Relaxed surfaces of Nb12S32Sc2Pd7Mo8Se8 (R3m)

Miller indices refer to the conventional cell with roughly a = 6.7 Å, c = 101.2 Å. A slab's termination, or an adsorbate's site, needn't be the most stable one. Unless it was free, the lattice is the bulk crystal's, which may come from another functional.

A (0001) slab (8 Mo, 12 Nb, 7 Pd, 32 S, 2 Sc and 8 Se atoms), relaxed in r2SCAN with the first 48 atoms held:
69
Lattice="6.6839 0 0 -3.3419 5.7884 0 0 0 46.2131" pbc="T T F"
Pd 3.342 0.13 12.919
Pd 1.783 2.829 12.919
Pd 4.901 2.829 12.919
S 0 3.859 14.282
S 1.609 0.929 14.388
S 5.075 0.929 14.388
S 3.342 3.93 14.388
Nb 0 0 15.936
Nb -1.652 2.905 15.89
Nb 1.652 2.905 15.89
Nb 0 5.766 15.89
S 0 3.859 17.44
S 1.691 0.977 17.498
S 4.992 0.977 17.498
S 3.342 3.835 17.498
Sc 0 0 19.176
S 0 1.942 20.838
S 3.342 1.929 20.823
S -1.66 4.817 20.838
S 1.66 4.817 20.838
Nb 0 0 22.401
Nb 3.342 0.062 22.401
Nb 1.725 2.863 22.401
Nb 4.959 2.863 22.401
S 0 1.942 23.964
S 3.342 1.929 23.98
S -1.66 4.818 23.964
S 1.66 4.818 23.964
Sc 0 0 25.625
S 1.69 0.976 27.305
S 4.994 0.976 27.305
S 3.342 3.837 27.305
S 0 3.859 27.358
Nb 0 0 28.871
Nb -1.652 2.905 28.911
Nb 1.652 2.905 28.911
Nb 0 5.767 28.911
S 1.612 0.931 30.418
S 5.072 0.931 30.418
S 3.342 3.927 30.418
S 0 3.859 30.506
Pd 3.342 0.1 31.876
Pd 1.758 2.844 31.876
Pd 4.926 2.844 31.876
S 0 0 34.14
S -1.645 2.909 34.192
S 1.645 2.909 34.192
S 0 5.759 34.192
Se 0 0 7.445
Se 3.342 0.002 7.457
Se 1.672 2.893 7.457
Se 5.011 2.893 7.457
Mo 1.663 0.96 9.109
Mo 5.02 0.96 9.109
Mo 0 3.859 9.108
Mo 3.342 3.868 9.109
S 0 0 10.606
S -1.668 2.896 10.609
S 1.668 2.896 10.609
S 0 5.785 10.609
Mo 1.652 0.954 35.656
Mo 5.032 0.954 35.656
Mo 0 3.859 35.72
Mo 3.342 3.881 35.656
Se 0 0 37.319
Se 3.342 0.102 37.356
Se 1.759 2.843 37.356
Se 4.925 2.843 37.356
Pd 0 3.859 38.674
